Relaxed crystal structures

PbS (Cmcm), relaxed in PBE:
{"group": "Cmcm", "cell": {"a": 4.193, "b": 12.238, "c": 4.295}, "sites": [["Pb", "4c", 0, 0.3668, 0.25], ["S", "4c", 0, 0.1456, 0.25]]}

PbS (P63/mmc), relaxed in PBE:
{"group": "P6_3/mmc", "cell": {"a": 5.032, "c": 6.02}, "sites": [["Pb", "2c", "1/3", "2/3", 0.25], ["S", "2d", "1/3", "2/3", 0.75]]}

PbS (I41/a), relaxed in PBE:
{"group": "I4_1/a", "origin": 2, "cell": {"a": 12.038, "c": 10.203}, "sites": [["Pb", "16f", 0.1165, 0.1229, -0.006], ["S", "16f", -0.1072, 0.1228, -0.0079]]}

PbS (P-62m), relaxed in PBE:
{"group": "P-62m", "cell": {"a": 15.166, "c": 4.442}, "sites": [["Pb", "3g", 0.4245, 0, 0.5], ["S", "3g", 0.6079, 0, 0.5], ["Pb", "6j", 0.6852, 0.1511, 0], ["S", "6j", 0.5139, 0.1526, 0]]}

PbS (P63/m), relaxed in PBE:
{"group": "P6_3/m", "cell": {"a": 10.894, "c": 5.991}, "sites": [["Pb", "2c", "1/3", "2/3", 0.25], ["S", "2d", "1/3", "2/3", 0.75], ["S", "6h", 0.579, 0.6323, 0.25], ["Pb", "6h", 0.582, 0.6524, 0.75]]}

PbS (Pm), relaxed in PBE:
{"group": "Pm", "cell": {"a": 10.374, "b": 12.584, "c": 7.329, "beta": 89.89}, "sites": [["Pb", "1a", 0.114, 0, 0.114], ["S", "1a", 0.9357, 0, 0.7461], ["Pb", "1a", 0.4163, 0, 0.7658], ["S", "1a", 0.2575, 0, 0.4458], ["Pb", "1a", 0.7606, 0, 0.379], ["S", "1a", 0.6187, 0, 0.0539], ["S", "2c", 0.2655, 0.1593, 0.9029], ["S", "2c", 0.9125, 0.1571, 0.243], ["Pb", "2c", 0.1034, 0.1612, 0.6028], ["Pb", "2c", 0.7818, 0.1617, -0.0691], ["Pb", "2c", 0.1445, 0.3259, 0.0886], ["S", "2c", 0.9711, 0.3379, 0.8259], ["S", "1b", 0.2686, 0.5, 0.9414], ["Pb", "1b", 0.0996, 0.5, 0.6661]]}

PbS (I4mm), relaxed in PBE:
{"group": "I4mm", "cell": {"a": 9.802, "c": 11.595}, "sites": [["Pb", "2a", 0, 0, 0.117], ["S", "2a", 0, 0, 0.6981], ["S", "8d", 0.2747, 0, -0.0163], ["Pb", "8d", 0.2879, 0, 0.7503], ["Pb", "8c", 0.2806, 0.2806, -0.0107], ["S", "8c", 0.2957, 0.2957, 0.7627]]}

PbS (Ima2), relaxed in PBE:
{"group": "Ima2", "cell": {"a": 8.649, "b": 15.236, "c": 11.86}, "sites": [["Pb", "4b", 0.25, 0.2568, 0.1355], ["S", "4b", 0.25, 0.269, 0.8781], ["S", "8c", 0.0166, 0.139, 0.1132], ["Pb", "8c", 0.0249, 0.1408, 0.8864], ["Pb", "4b", 0.25, 0.0046, 0.124], ["S", "4b", 0.25, 0.0096, 0.8917]]}

PbS (P21/m), relaxed in PBE:
{"group": "P2_1/m", "cell": {"a": 15.881, "b": 4.349, "c": 15.815, "beta": 105.04}, "sites": [["Pb", "2e", 0.0418, 0.25, 0.1047], ["S", "2e", 0.8923, 0.25, 0.972], ["Pb", "2e", 0.8377, 0.25, 0.3246], ["S", "2e", -0.0095, 0.25, 0.2833], ["S", "2e", 0.8928, 0.75, 0.4421], ["Pb", "2e", 0.0494, 0.75, 0.4012], ["S", "2e", 0.6989, 0.25, 0.1454], ["Pb", "2e", 0.6976, 0.25, 0.9758], ["Pb", "2e", 0.5779, 0.75, 0.1158], ["S", "2e", 0.5782, 0.75, 0.9433]]}

PbS (R3m), relaxed in PBE:
{"group": "R3m", "cell": {"a": 25.105, "c": 4.255}, "sites": [["Pb", "9b", -0.1386, 0.1386, 0.5], ["S", "9b", -0.2014, 0.2014, 0.4278], ["S", "18c", 0.2816, 0.0553, 0.0333], ["Pb", "18c", 0.4044, 0.1179, -0.0401]]}

PbS (R3), relaxed in PBE:
{"group": "R3", "cell": {"a": 26.277, "c": 4.278}, "sites": [["S", "9b", 0.0706, -0.046, 0.015], ["Pb", "9b", 0.1356, 0.071, -0.0063], ["Pb", "9b", 0.1381, -0.0537, 0.4941], ["S", "9b", 0.2047, 0.0669, 0.4862], ["S", "9b", 0.2378, -0.0483, 0.1087], ["Pb", "9b", 0.2969, 0.0681, -0.0164]]}
